Relaxed structures from a DFT study of the reaction O-H* + InMe3 → O-InMe2* + CH4 (first ligand exchange) on hydroxylated MgO(111), with 13.1 bridging OH per nm²

They can include metastable forms, forms that only their symmetry keeps from distorting, and reference structures, such as a clean host or a free molecule. Many lattices were held, and may come from another functional. Learned potentials proposed many of the starting structures, and made any amorphous part.

A slab (3 C, 33 H, 1 In, 36 Mg and 48 O atoms), relaxed in r2SCAN+rVV10 with the first 36 atoms held:
121
Lattice="10.2758 0 0 -5.1379 8.8991 0 0 0 25" pbc="T T F"
H 0.854 1.482 6
H 5.992 1.482 6
H 3.423 2.966 6
H 8.561 2.966 6
H 0.854 4.449 6
H 5.992 4.449 6
H -1.714 5.932 6
H 3.423 5.932 6
H 0.854 7.415 6
H 5.992 7.415 6
H -1.714 8.898 6
H 3.424 8.898 6
O 0.855 1.48 6.954
O 5.993 1.48 6.954
O 3.424 2.963 6.954
O 8.562 2.963 6.954
O 0.855 4.446 6.954
O 5.993 4.446 6.954
O -1.714 5.929 6.954
O 3.424 5.929 6.954
O 0.855 7.412 6.954
O 5.993 7.412 6.954
O -1.714 8.896 6.954
O 3.424 8.896 6.954
Mg 2.567 1.48 8.016
Mg 7.705 1.48 8.016
Mg -0.002 2.963 8.016
Mg 5.136 2.963 8.016
Mg 2.567 4.446 8.016
Mg 7.705 4.446 8.016
Mg -0.002 5.93 8.016
Mg 5.136 5.93 8.016
Mg -2.57 7.413 8.016
Mg 2.567 7.413 8.016
Mg -0.002 8.896 8.016
Mg 5.136 8.896 8.016
O 4.281 1.482 9.233
O 9.417 1.481 9.23
O 1.709 2.964 9.232
O 6.849 2.963 9.234
O -0.862 4.447 9.237
O 4.281 4.446 9.233
O 1.71 5.93 9.232
O 6.848 5.928 9.235
O -0.858 7.412 9.232
O 4.28 7.409 9.234
O -3.427 8.896 9.229
O 1.711 8.894 9.23
Mg 0.854 1.481 10.444
Mg 5.99 1.469 10.433
Mg -1.71 2.962 10.439
Mg 3.419 2.964 10.443
Mg 0.856 4.447 10.447
Mg 5.992 4.448 10.435
Mg -1.712 5.931 10.444
Mg 3.42 5.928 10.445
Mg -4.284 7.419 10.439
Mg 0.855 7.41 10.447
Mg -1.716 8.896 10.443
Mg 3.424 8.894 10.444
O 10.271 0 11.642
O 2.567 1.48 11.644
O 7.703 1.474 11.64
O 2.569 4.449 11.645
O -2.571 7.415 11.64
O -0.001 8.895 11.65
O -0.006 2.965 11.654
O 5.144 2.972 11.652
O 7.691 4.444 11.675
O -0.004 5.927 11.655
O 5.139 5.915 11.662
O 2.568 7.411 11.654
Mg 6.832 2.914 12.807
Mg -3.439 5.97 12.845
Mg 1.704 0.008 12.875
Mg 4.272 1.469 12.872
Mg 9.413 1.489 12.872
Mg 1.721 2.966 12.877
Mg -0.849 4.448 12.88
Mg 4.293 4.442 12.861
Mg 1.722 5.923 12.882
Mg -0.861 7.408 12.873
Mg 4.276 7.425 12.874
Mg 1.705 8.886 12.884
O 8.556 0.01 13.929
O 0.844 1.496 13.928
O 5.987 1.484 13.915
O 3.451 2.97 13.891
O 8.502 2.995 13.931
O 0.858 4.444 13.932
O -1.744 5.914 13.933
O 3.458 5.913 13.928
O -4.286 7.426 13.898
O 0.851 7.399 13.93
O -1.719 8.888 13.925
O 6.059 4.471 14.153
H 6.981 4.312 14.427
H 3.449 3.009 14.846
H 5.947 7.343 14.849
H 3.414 0.022 14.88
H 8.596 0.004 14.884
H 0.901 1.435 14.88
H 5.991 1.578 14.867
H 8.586 2.858 14.875
H 0.858 4.412 14.887
H -1.698 6.032 14.881
H 3.397 5.956 14.882
H 0.86 7.432 14.885
In 5.476 4.628 16.367
H 4.481 7.282 16.361
H 2.721 3.981 16.46
H -2.05 4.153 16.629
H 3.644 2.482 16.727
H 7.372 2.594 16.675
H -4.077 7.33 16.813
C 3.626 3.562 16.911
C 5.271 6.754 16.905
C 7.334 3.639 17.004
H 3.531 3.694 17.994
H 4.997 6.771 17.965
H 7.4 3.634 18.096

A slab (3 C, 33 H, 1 In, 36 Mg and 48 O atoms), relaxed in r2SCAN+rVV10 with the first 36 atoms held:
121
Lattice="10.2758 0 0 -5.1379 8.8991 0 0 0 25" pbc="T T F"
H 0.854 1.482 6
H 5.992 1.482 6
H 3.423 2.966 6
H 8.561 2.966 6
H 0.854 4.449 6
H 5.992 4.449 6
H -1.714 5.932 6
H 3.423 5.932 6
H 0.854 7.415 6
H 5.992 7.415 6
H -1.714 8.898 6
H 3.424 8.898 6
O 0.855 1.48 6.954
O 5.993 1.48 6.954
O 3.424 2.963 6.954
O 8.562 2.963 6.954
O 0.855 4.446 6.954
O 5.993 4.446 6.954
O -1.714 5.929 6.954
O 3.424 5.929 6.954
O 0.855 7.412 6.954
O 5.993 7.412 6.954
O -1.714 8.896 6.954
O 3.424 8.896 6.954
Mg 2.567 1.48 8.016
Mg 7.705 1.48 8.016
Mg -0.002 2.963 8.016
Mg 5.136 2.963 8.016
Mg 2.567 4.446 8.016
Mg 7.705 4.446 8.016
Mg -0.002 5.93 8.016
Mg 5.136 5.93 8.016
Mg -2.57 7.413 8.016
Mg 2.567 7.413 8.016
Mg -0.002 8.896 8.016
Mg 5.136 8.896 8.016
O 4.282 1.478 9.23
O 9.416 1.482 9.231
O 1.711 2.966 9.23
O 6.85 2.963 9.232
O -0.861 4.447 9.233
O 4.279 4.447 9.231
O 1.711 5.931 9.235
O 6.846 5.928 9.234
O -0.856 7.412 9.231
O 4.277 7.413 9.233
O -3.427 8.895 9.227
O 1.713 8.893 9.237
Mg 8.56 0.003 10.444
Mg 0.851 1.479 10.436
Mg 3.424 2.956 10.43
Mg 0.847 4.442 10.434
Mg 5.999 4.443 10.441
Mg -1.718 5.929 10.448
Mg 3.424 5.934 10.432
Mg -4.278 7.413 10.44
Mg 0.852 7.417 10.445
Mg -1.711 8.892 10.44
Mg 5.999 1.483 10.452
Mg 8.552 2.962 10.455
O 10.274 0.002 11.636
O 2.567 1.478 11.634
O 0 2.965 11.645
O 5.135 2.96 11.633
O 0 5.925 11.649
O -2.564 7.408 11.644
O 7.701 1.478 11.66
O 7.699 4.447 11.661
O 2.575 4.457 11.651
O 5.116 5.937 11.652
O 2.57 7.402 11.681
O 0.003 8.892 11.659
Mg 4.298 4.422 12.805
Mg 1.7 5.899 12.827
Mg 4.307 7.429 12.847
Mg -3.412 8.896 12.848
Mg 6.848 0.015 12.89
Mg 4.28 1.481 12.863
Mg 9.412 1.48 12.865
Mg 1.704 2.95 12.858
Mg 6.813 3.014 12.94
Mg -0.861 4.439 12.878
Mg 6.844 5.906 12.9
Mg -0.849 7.405 12.872
O 0.855 1.467 13.919
O 5.98 1.479 13.941
O 3.413 2.977 13.88
O 8.563 2.954 13.927
O 0.87 4.444 13.914
O -1.696 5.931 13.936
O -4.272 7.429 13.894
O -1.698 8.89 13.925
O 3.43 8.872 13.935
O 5.921 4.493 13.992
O 0.919 7.378 13.951
O 3.465 5.973 14.154
H 2.876 6.577 14.63
H 3.414 2.956 14.836
H -4.24 7.537 14.843
H 3.381 0.03 14.878
H 8.632 0.094 14.881
H 0.88 1.498 14.874
H 5.939 1.596 14.889
H -1.694 2.979 14.881
H 0.899 4.457 14.869
H -1.787 5.884 14.886
H 0.683 7.448 14.875
In 4.952 5.132 15.672
H 7.46 4.041 16.155
H 4.246 2.61 16.705
H 2.819 3.662 16.745
H -3.477 6.958 16.726
H 5.198 7.723 16.735
C 3.903 3.633 16.898
C 5.732 6.78 16.901
C 7.816 3.773 17.153
H 7.736 2.694 17.289
H -1.418 4.077 17.266
H 7.211 4.276 17.906
H 4.088 3.847 17.955
H 5.609 6.521 17.956

A slab (3 C, 33 H, 1 In, 36 Mg and 48 O atoms), relaxed in r2SCAN+rVV10 with the first 36 atoms held:
121
Lattice="10.2758 0 0 -5.1379 8.8991 0 0 0 25" pbc="T T F"
H 0.854 1.482 6
H 5.992 1.482 6
H 3.423 2.966 6
H 8.561 2.966 6
H 0.854 4.449 6
H 5.992 4.449 6
H -1.714 5.932 6
H 3.423 5.932 6
H 0.854 7.415 6
H 5.992 7.415 6
H -1.715 8.898 6
H 3.424 8.898 6
O 0.855 1.48 6.954
O 5.993 1.48 6.954
O 3.424 2.963 6.954
O 8.562 2.963 6.954
O 0.855 4.446 6.954
O 5.993 4.446 6.954
O -1.714 5.929 6.954
O 3.424 5.929 6.954
O 0.855 7.412 6.954
O 5.993 7.412 6.954
O -1.714 8.896 6.954
O 3.424 8.896 6.954
Mg 2.567 1.48 8.017
Mg 7.705 1.48 8.017
Mg -0.002 2.963 8.017
Mg 5.136 2.963 8.017
Mg 2.567 4.446 8.017
Mg 7.705 4.446 8.017
Mg -0.002 5.93 8.017
Mg 5.136 5.93 8.017
Mg -2.57 7.413 8.017
Mg 2.567 7.413 8.017
Mg -0.002 8.896 8.017
Mg 5.136 8.896 8.017
O 4.28 1.479 9.23
O 9.418 1.482 9.231
O 1.712 2.966 9.234
O 6.85 2.963 9.232
O -0.859 4.446 9.233
O 4.28 4.447 9.235
O 1.712 5.929 9.233
O 6.846 5.929 9.237
O -0.859 7.411 9.233
O 4.28 7.412 9.234
O -3.427 8.895 9.23
O 1.712 8.894 9.234
Mg 8.559 0.007 10.434
Mg 0.854 1.481 10.444
Mg 5.992 1.479 10.444
Mg 3.422 2.954 10.438
Mg 8.562 2.965 10.448
Mg 0.852 4.447 10.446
Mg 5.996 4.444 10.443
Mg -1.713 5.928 10.448
Mg 3.423 5.927 10.435
Mg -4.279 7.413 10.44
Mg 0.851 7.411 10.444
Mg -1.715 8.893 10.445
O 10.272 0.003 11.638
O 2.564 1.475 11.644
O 5.138 2.958 11.639
O 0.002 5.927 11.648
O -0.001 8.893 11.648
O 7.705 1.48 11.65
O 0 2.964 11.654
O 7.704 4.448 11.656
O 2.572 4.458 11.659
O 5.123 5.929 11.675
O -2.574 7.41 11.654
O 2.574 7.402 11.654
Mg 4.268 4.4 12.835
Mg 4.264 7.462 12.81
Mg 6.841 0.007 12.876
Mg 4.272 1.467 12.876
Mg 9.412 1.49 12.882
Mg 1.707 2.948 12.876
Mg 6.847 2.968 12.874
Mg -0.844 4.452 12.884
Mg -3.414 5.928 12.882
Mg 1.729 5.93 12.862
Mg -0.845 7.409 12.881
Mg -3.431 8.885 12.871
O 0.848 1.463 13.929
O 5.986 1.49 13.926
O 3.418 2.949 13.896
O -1.717 2.978 13.931
O 0.896 4.457 13.924
O 5.959 4.465 13.934
O -1.708 5.929 13.933
O 0.889 7.402 13.904
O 5.939 7.381 13.93
O -1.724 8.878 13.931
O 3.418 8.896 13.911
O 3.513 5.91 14.15
H 4.454 6.018 14.386
H 3.428 3.039 14.848
H 3.443 0.041 14.884
H 0.871 1.483 14.884
H 5.977 1.451 14.881
H 8.575 2.942 14.885
H 6.008 4.332 14.88
H 0.85 4.458 14.88
H -1.716 5.974 14.888
H 0.871 7.337 14.859
H -4.292 7.547 14.872
H 3.416 8.787 14.861
H 0.183 5.86 16.253
In 3.022 5.79 16.385
H 4.564 8.165 16.482
H 4.441 3.354 16.596
H 2.701 2.994 16.699
H 5.591 6.765 16.846
H 0.766 7.428 16.841
C 0.948 6.348 16.865
C 3.479 3.716 16.974
C 4.598 7.201 17
H 0.79 6.026 17.9
H 3.544 3.704 18.067
H 4.506 7.409 18.071

A slab (3 C, 33 H, 1 In, 36 Mg and 48 O atoms), relaxed in r2SCAN+rVV10 with the first 36 atoms held:
121
Lattice="10.2758 0 0 -5.1379 8.8991 0 0 0 25" pbc="T T F"
H 0.854 1.482 6
H 5.992 1.482 6
H 3.423 2.966 6
H 8.561 2.966 6
H 0.854 4.449 6
H 5.992 4.449 6
H -1.714 5.932 6
H 3.423 5.932 6
H 0.854 7.415 6
H 5.992 7.415 6
H -1.715 8.898 6
H 3.424 8.898 6
O 0.855 1.48 6.954
O 5.993 1.48 6.954
O 3.424 2.963 6.954
O 8.562 2.963 6.954
O 0.855 4.446 6.954
O 5.993 4.446 6.954
O -1.714 5.929 6.954
O 3.424 5.929 6.954
O 0.855 7.412 6.954
O 5.993 7.412 6.954
O -1.714 8.896 6.954
O 3.424 8.896 6.954
Mg 2.567 1.48 8.017
Mg 7.705 1.48 8.017
Mg -0.002 2.963 8.017
Mg 5.136 2.963 8.017
Mg 2.567 4.446 8.017
Mg 7.705 4.446 8.017
Mg -0.002 5.93 8.017
Mg 5.136 5.93 8.017
Mg -2.57 7.413 8.017
Mg 2.567 7.413 8.017
Mg -0.002 8.896 8.017
Mg 5.136 8.896 8.017
O 4.281 1.482 9.234
O 9.418 1.479 9.232
O 1.71 2.963 9.233
O 6.85 2.963 9.234
O -0.861 4.446 9.237
O 4.281 4.446 9.233
O 1.71 5.928 9.232
O 6.85 5.929 9.235
O -0.858 7.412 9.232
O 4.281 7.41 9.234
O -3.427 8.897 9.231
O 1.71 8.895 9.229
Mg 0.855 1.481 10.448
Mg 5.991 1.47 10.435
Mg -1.71 2.96 10.441
Mg 3.419 2.963 10.444
Mg 0.857 4.445 10.449
Mg 5.993 4.446 10.435
Mg -1.709 5.931 10.443
Mg 3.419 5.928 10.445
Mg -4.284 7.422 10.437
Mg 0.854 7.41 10.447
Mg -1.715 8.896 10.445
Mg 3.422 8.893 10.443
O 7.704 1.473 11.64
O 2.572 4.444 11.648
O -2.571 7.418 11.643
O 2.566 7.41 11.647
O -0.003 8.895 11.649
O 5.135 8.895 11.649
O 2.567 1.481 11.652
O -0.004 2.964 11.655
O 5.142 2.974 11.654
O 7.691 4.444 11.675
O -0.005 5.927 11.654
O 5.145 5.919 11.657
Mg 6.833 2.917 12.822
Mg -3.439 5.974 12.826
Mg 1.705 0.007 12.883
Mg 4.274 1.469 12.87
Mg 9.413 1.483 12.868
Mg 1.725 2.967 12.89
Mg -0.848 4.445 12.88
Mg 4.294 4.445 12.86
Mg 1.721 5.923 12.883
Mg -0.862 7.406 12.879
Mg 4.273 7.421 12.871
Mg 1.704 8.884 12.882
O 8.557 0.006 13.928
O 0.844 1.494 13.929
O 5.988 1.476 13.908
O 3.46 2.978 13.918
O 8.516 2.983 13.929
O 0.853 4.445 13.931
O -1.757 5.906 13.928
O 3.452 5.913 13.902
O 0.849 7.398 13.93
O 5.987 7.415 13.915
O -1.72 8.889 13.93
O 6.071 4.446 14.152
H 7.013 4.443 14.406
H 3.447 0.037 14.885
H 0.849 1.449 14.883
H 5.964 1.595 14.856
H 8.59 2.81 14.867
H 3.517 2.932 14.872
H 0.865 4.45 14.886
H -1.697 5.991 14.879
H 3.486 5.95 14.858
H 6.003 7.345 14.869
H 0.866 7.422 14.886
H 3.406 8.838 14.881
H 4.481 7.172 16.347
H -1.899 4.332 16.396
In 5.545 4.527 16.383
H 5.055 1.706 16.565
H 3.54 2.591 16.807
H 3.197 6.047 16.833
C 4.271 6.253 16.904
C 4.622 2.619 16.984
C -2.643 4.855 17.008
H -2.4 5.924 17.002
H -2.514 4.506 18.037
H 4.48 6.462 17.959
H 4.756 2.562 18.07

A slab (3 C, 33 H, 1 In, 36 Mg and 48 O atoms), relaxed in r2SCAN+rVV10 with the first 36 atoms held:
121
Lattice="10.2758 0 0 -5.1379 8.8991 0 0 0 25" pbc="T T F"
H 0.854 1.482 6
H 5.992 1.482 6
H 3.423 2.966 6
H 8.561 2.966 6
H 0.854 4.449 6
H 5.992 4.449 6
H -1.714 5.932 6
H 3.423 5.932 6
H 0.854 7.415 6
H 5.992 7.415 6
H -1.715 8.898 6
H 3.424 8.898 6
O 0.855 1.48 6.954
O 5.993 1.48 6.954
O 3.424 2.963 6.954
O 8.562 2.963 6.954
O 0.855 4.446 6.954
O 5.993 4.446 6.954
O -1.714 5.929 6.954
O 3.424 5.929 6.954
O 0.855 7.412 6.954
O 5.993 7.412 6.954
O -1.714 8.896 6.954
O 3.424 8.896 6.954
Mg 2.567 1.48 8.017
Mg 7.705 1.48 8.017
Mg -0.002 2.963 8.017
Mg 5.136 2.963 8.017
Mg 2.567 4.446 8.017
Mg 7.705 4.446 8.017
Mg -0.002 5.93 8.017
Mg 5.136 5.93 8.017
Mg -2.57 7.413 8.017
Mg 2.567 7.413 8.017
Mg -0.002 8.896 8.017
Mg 5.136 8.896 8.017
O 4.28 1.478 9.231
O 9.418 1.481 9.23
O 1.712 2.965 9.235
O 6.849 2.963 9.231
O -0.858 4.447 9.232
O 4.28 4.447 9.235
O 1.712 5.929 9.233
O 6.846 5.929 9.236
O -0.859 7.412 9.233
O 4.28 7.412 9.234
O -3.426 8.895 9.231
O 1.712 8.893 9.234
Mg 8.559 0.007 10.433
Mg 0.855 1.482 10.444
Mg 5.991 1.479 10.445
Mg 3.422 2.955 10.442
Mg 8.562 2.965 10.445
Mg 0.853 4.446 10.446
Mg 5.995 4.443 10.443
Mg -1.712 5.929 10.446
Mg 3.423 5.926 10.435
Mg -4.279 7.413 10.439
Mg 0.851 7.412 10.444
Mg -1.714 8.894 10.447
O -0.001 0.001 11.637
O 7.704 1.48 11.647
O 5.136 2.958 11.642
O 0.002 5.931 11.646
O 2.565 1.476 11.65
O 0 2.963 11.651
O 7.704 4.447 11.65
O 2.574 4.457 11.663
O 5.122 5.932 11.675
O -2.574 7.409 11.655
O 2.571 7.401 11.654
O -0.001 8.893 11.652
Mg 4.268 4.402 12.843
Mg 4.261 7.462 12.808
Mg 6.844 0.011 12.877
Mg 4.272 1.467 12.883
Mg 9.412 1.489 12.879
Mg 1.706 2.949 12.887
Mg 6.847 2.966 12.872
Mg -0.844 4.449 12.875
Mg -3.413 5.925 12.875
Mg 1.726 5.931 12.861
Mg -0.845 7.406 12.882
Mg -3.433 8.884 12.868
O 0.846 1.456 13.928
O 5.985 1.49 13.929
O 3.418 2.95 13.917
O -1.717 2.977 13.928
O 0.89 4.458 13.912
O 5.965 4.464 13.923
O -1.71 5.926 13.93
O 0.89 7.406 13.915
O 5.935 7.372 13.935
O -1.728 8.872 13.929
O 3.419 8.896 13.903
O 3.497 5.91 14.151
H 4.429 6.038 14.411
H 3.45 0.022 14.883
H 0.85 1.506 14.883
H 5.994 1.473 14.885
H 8.574 2.929 14.882
H 3.466 3.048 14.867
H 6.022 4.357 14.872
H 0.81 4.523 14.864
H -1.711 5.892 14.885
H 0.882 7.393 14.872
H -4.229 7.56 14.867
H 3.453 8.79 14.853
H 0.059 6.192 16.167
H 4.88 3.764 16.431
In 2.902 5.804 16.367
H 4.69 7.99 16.486
C 0.744 5.647 16.822
H 3.045 8.561 16.83
H 0.409 4.604 16.867
H 3.327 3.11 16.975
C 3.977 3.992 17.005
C 3.751 7.737 16.988
H 0.627 6.056 17.831
H 4.284 4.124 18.048
H 3.957 7.701 18.062

A slab (3 C, 33 H, 1 In, 36 Mg and 48 O atoms), relaxed in r2SCAN+rVV10 with the first 36 atoms held:
121
Lattice="10.2758 0 0 -5.1379 8.8991 0 0 0 25" pbc="T T F"
H 0.854 1.482 6
H 5.992 1.482 6
H 3.423 2.966 6
H 8.561 2.966 6
H 0.854 4.449 6
H 5.992 4.449 6
H -1.714 5.932 6
H 3.423 5.932 6
H 0.854 7.415 6
H 5.992 7.415 6
H -1.714 8.898 6
H 3.424 8.898 6
O 0.855 1.48 6.954
O 5.993 1.48 6.954
O 3.424 2.963 6.954
O 8.562 2.963 6.954
O 0.855 4.446 6.954
O 5.993 4.446 6.954
O -1.714 5.929 6.954
O 3.424 5.929 6.954
O 0.855 7.412 6.954
O 5.993 7.412 6.954
O -1.714 8.896 6.954
O 3.424 8.896 6.954
Mg 2.567 1.48 8.016
Mg 7.705 1.48 8.016
Mg -0.002 2.963 8.016
Mg 5.136 2.963 8.016
Mg 2.567 4.446 8.016
Mg 7.705 4.446 8.016
Mg -0.002 5.93 8.016
Mg 5.136 5.93 8.016
Mg -2.57 7.413 8.016
Mg 2.567 7.413 8.016
Mg -0.002 8.896 8.016
Mg 5.136 8.896 8.016
O 4.28 1.48 9.231
O 9.419 1.48 9.231
O 1.713 2.966 9.236
O 6.849 2.963 9.229
O -0.858 4.446 9.23
O 4.279 4.446 9.235
O 1.711 5.928 9.234
O 6.845 5.93 9.234
O -0.86 7.413 9.23
O 4.278 7.411 9.232
O -3.427 8.896 9.232
O 1.712 8.894 9.233
Mg 8.564 -0.001 10.443
Mg 0.854 1.478 10.446
Mg 5.994 1.481 10.443
Mg 3.424 2.959 10.443
Mg 8.562 2.962 10.445
Mg 0.851 4.442 10.44
Mg 6 4.443 10.437
Mg -1.716 5.93 10.443
Mg 3.423 5.927 10.434
Mg 0.847 7.419 10.434
Mg 5.993 7.416 10.444
Mg -1.717 8.896 10.447
O 7.706 1.479 11.645
O 5.14 2.961 11.641
O -2.568 4.446 11.645
O -0.007 5.933 11.64
O -0.002 8.896 11.649
O 5.136 8.89 11.645
O 2.567 1.482 11.654
O 0.002 2.964 11.652
O 2.574 4.458 11.674
O 5.122 5.93 11.66
O -2.573 7.411 11.654
O 2.57 7.399 11.654
Mg 4.325 4.435 12.835
Mg 1.675 5.966 12.817
Mg 6.844 0.008 12.872
Mg 4.278 1.484 12.872
Mg 9.415 1.467 12.879
Mg 1.706 2.952 12.877
Mg 6.862 2.963 12.879
Mg -0.85 4.444 12.871
Mg -3.416 5.927 12.872
Mg -0.866 7.423 12.882
Mg 4.268 7.398 12.859
Mg -3.44 8.888 12.883
O 3.412 0.009 13.929
O 0.853 1.479 13.93
O 5.987 1.487 13.925
O -1.696 2.962 13.93
O 3.425 3.003 13.93
O 6.001 4.446 13.906
O 0.901 4.474 13.924
O -1.702 5.928 13.927
O 0.855 7.418 13.917
O 5.958 7.392 13.923
O 3.42 8.862 13.893
O 3.387 5.849 14.153
H 2.85 5.071 14.395
H 3.416 8.838 14.85
H 0.831 1.48 14.886
H 6.034 1.474 14.88
H 3.518 2.885 14.875
H 8.527 2.952 14.885
H 0.773 4.455 14.873
H 5.955 4.531 14.857
H -1.728 5.897 14.882
H 0.924 7.369 14.869
H 5.985 7.387 14.879
H -1.706 8.874 14.884
H 6.536 6.022 16.337
In 3.693 6.226 16.394
H 2.154 3.862 16.498
H 2.313 8.693 16.539
H 9.193 0.121 16.707
H 1.103 5.259 16.811
H 5.837 4.487 16.883
C 5.727 5.576 16.925
C 3.256 8.311 16.946
C 2.095 4.834 16.998
H 5.89 5.866 17.968
H 3.153 8.31 18.036
H 2.163 4.648 18.075

A slab (2 C, 29 H, 1 In, 36 Mg and 48 O atoms), relaxed in r2SCAN+rVV10 with the first 36 atoms held:
116
Lattice="10.2758 0 0 -5.1379 8.8991 0 0 0 25" pbc="T T F"
H 0.854 1.482 6
H 5.992 1.482 6
H 3.423 2.966 6
H 8.561 2.966 6
H 0.854 4.449 6
H 5.992 4.449 6
H -1.714 5.932 6
H 3.423 5.932 6
H 0.854 7.415 6
H 5.992 7.415 6
H -1.715 8.898 6
H 3.424 8.898 6
O 0.855 1.48 6.954
O 5.993 1.48 6.954
O 3.424 2.963 6.954
O 8.562 2.963 6.954
O 0.855 4.446 6.954
O 5.993 4.446 6.954
O -1.714 5.929 6.954
O 3.424 5.929 6.954
O 0.855 7.412 6.954
O 5.993 7.412 6.954
O -1.714 8.896 6.954
O 3.424 8.896 6.954
Mg 2.567 1.48 8.017
Mg 7.705 1.48 8.017
Mg -0.002 2.963 8.017
Mg 5.136 2.963 8.017
Mg 2.567 4.446 8.017
Mg 7.705 4.446 8.017
Mg -0.002 5.93 8.017
Mg 5.136 5.93 8.017
Mg -2.57 7.413 8.017
Mg 2.567 7.413 8.017
Mg -0.002 8.896 8.017
Mg 5.136 8.896 8.017
O 6.85 0 9.235
O 4.279 1.482 9.232
O 9.416 1.48 9.236
O 1.711 2.964 9.234
O 6.85 2.959 9.24
O -0.858 4.444 9.232
O 4.28 4.444 9.231
O 1.713 5.931 9.233
O 6.851 5.926 9.229
O -0.857 7.412 9.228
O 4.28 7.413 9.231
O -3.429 8.897 9.233
Mg 3.427 -0.001 10.439
Mg 0.861 1.484 10.436
Mg 5.987 1.483 10.449
Mg 8.559 2.966 10.446
Mg 0.857 4.448 10.448
Mg -1.712 5.925 10.439
Mg 3.422 5.921 10.44
Mg -4.277 7.408 10.431
Mg 0.851 7.409 10.442
Mg 3.419 8.896 10.434
Mg 3.428 2.969 10.456
Mg 5.987 4.441 10.452
O 5.132 0 11.64
O -0.002 5.921 11.643
O 5.141 5.928 11.63
O -2.569 7.411 11.635
O 2.566 1.48 11.652
O 7.713 1.47 11.687
O 0 2.958 11.651
O 5.137 2.965 11.664
O 2.568 4.45 11.655
O 7.706 4.439 11.659
O 2.57 7.433 11.652
O 5.123 8.893 11.652
Mg -0.827 1.472 12.83
Mg -0.867 7.399 12.85
Mg 4.291 7.382 12.804
Mg 4.281 1.486 12.878
Mg 1.718 2.961 12.88
Mg 6.834 2.97 12.894
Mg -0.858 4.433 12.872
Mg 4.256 4.499 12.931
Mg 1.732 5.919 12.894
Mg 6.848 5.928 12.862
Mg -3.413 8.894 12.86
Mg 1.684 8.878 12.854
O 0.847 1.462 13.915
O 6.01 1.46 13.942
O 3.427 2.964 13.938
O 0.842 4.429 13.934
O 5.999 4.454 13.938
O -1.719 5.911 13.926
O 0.834 7.406 13.894
O 5.985 7.426 13.878
O -1.706 8.886 13.921
O 8.56 2.888 13.953
O 3.418 6.001 13.978
O 3.367 8.864 14.164
H 8.283 0.772 14.65
H -4.271 7.408 14.833
H 0.724 7.44 14.843
H 0.822 1.432 14.87
H 5.874 1.48 14.888
H -1.634 3.134 14.874
H 3.383 3.051 14.889
H 0.935 4.508 14.881
H 5.931 4.545 14.887
H -1.724 5.984 14.879
H -1.748 8.881 14.876
In 3.357 7.128 15.671
H 5.918 6.469 16.65
H 0.814 6.528 16.712
H 1.049 8.285 16.726
H -4.589 8.222 16.77
C 1.545 7.322 16.897
C 5.19 7.252 16.887
H 4.928 7.148 17.943
H 1.818 7.281 17.955

A slab (2 C, 29 H, 1 In, 36 Mg and 48 O atoms), relaxed in r2SCAN+rVV10 with the first 36 atoms held:
116
Lattice="10.2758 0 0 -5.1379 8.8991 0 0 0 25" pbc="T T F"
H 0.854 1.482 6
H 5.992 1.482 6
H 3.423 2.966 6
H 8.561 2.966 6
H 0.854 4.449 6
H 5.992 4.449 6
H -1.714 5.932 6
H 3.423 5.932 6
H 0.854 7.415 6
H 5.992 7.415 6
H -1.715 8.898 6
H 3.424 8.898 6
O 0.855 1.48 6.954
O 5.993 1.48 6.954
O 3.424 2.963 6.954
O 8.562 2.963 6.954
O 0.855 4.446 6.954
O 5.993 4.446 6.954
O -1.714 5.929 6.954
O 3.424 5.929 6.954
O 0.855 7.412 6.954
O 5.993 7.412 6.954
O -1.714 8.896 6.954
O 3.424 8.896 6.954
Mg 2.567 1.48 8.017
Mg 7.705 1.48 8.017
Mg -0.002 2.963 8.017
Mg 5.136 2.963 8.017
Mg 2.567 4.446 8.017
Mg 7.705 4.446 8.017
Mg -0.002 5.93 8.017
Mg 5.136 5.93 8.017
Mg -2.57 7.413 8.017
Mg 2.567 7.413 8.017
Mg -0.002 8.896 8.017
Mg 5.136 8.896 8.017
O 6.849 0 9.234
O 4.279 1.482 9.232
O 9.416 1.48 9.236
O 1.711 2.964 9.234
O 6.85 2.959 9.239
O -0.858 4.444 9.232
O 4.28 4.445 9.231
O 1.713 5.931 9.233
O 6.851 5.926 9.23
O -0.857 7.412 9.228
O 4.28 7.413 9.231
O -3.429 8.897 9.233
Mg 0.861 1.484 10.435
Mg 5.987 1.483 10.448
Mg 8.559 2.966 10.445
Mg 0.856 4.448 10.448
Mg -1.713 5.924 10.44
Mg 3.422 5.922 10.44
Mg -4.277 7.407 10.431
Mg 0.851 7.409 10.442
Mg -1.711 8.898 10.439
Mg 3.418 8.896 10.433
Mg 3.428 2.969 10.455
Mg 5.987 4.441 10.452
O 5.132 0 11.64
O -0.003 5.921 11.644
O 5.14 5.928 11.631
O -2.569 7.411 11.635
O 2.565 1.48 11.651
O 7.712 1.47 11.685
O 0 2.959 11.651
O 5.137 2.965 11.663
O 7.706 4.439 11.66
O 2.568 4.45 11.656
O 2.569 7.433 11.653
O 5.123 8.893 11.652
Mg -0.827 1.472 12.827
Mg -0.867 7.399 12.85
Mg 4.291 7.383 12.806
Mg 4.281 1.487 12.876
Mg 1.717 2.961 12.88
Mg 6.833 2.969 12.893
Mg -0.858 4.433 12.873
Mg 4.255 4.499 12.932
Mg 1.732 5.92 12.895
Mg 6.848 5.928 12.863
Mg -3.414 8.893 12.859
Mg 1.683 8.878 12.853
O 0.846 1.462 13.915
O 6.009 1.46 13.941
O 8.559 2.885 13.95
O 3.426 2.964 13.939
O 0.842 4.43 13.933
O 5.998 4.454 13.938
O -1.719 5.911 13.927
O 0.834 7.407 13.895
O 5.985 7.425 13.879
O -1.706 8.886 13.92
O 3.418 6.003 13.981
O 3.364 8.865 14.161
H 8.288 0.777 14.645
H -4.273 7.416 14.835
H 0.722 7.438 14.844
H 0.828 1.441 14.869
H 5.871 1.477 14.887
H 3.387 3.049 14.89
H -1.651 3.118 14.875
H 0.936 4.514 14.88
H 5.928 4.551 14.886
H -1.721 5.985 14.88
H -1.746 8.885 14.875
In 3.349 7.137 15.67
H 0.795 6.53 16.698
H 5.905 6.516 16.685
H -4.606 8.271 16.749
H 1.054 8.282 16.768
C 1.538 7.307 16.904
C 5.174 7.305 16.893
H 4.904 7.231 17.949
H 1.819 7.226 17.957
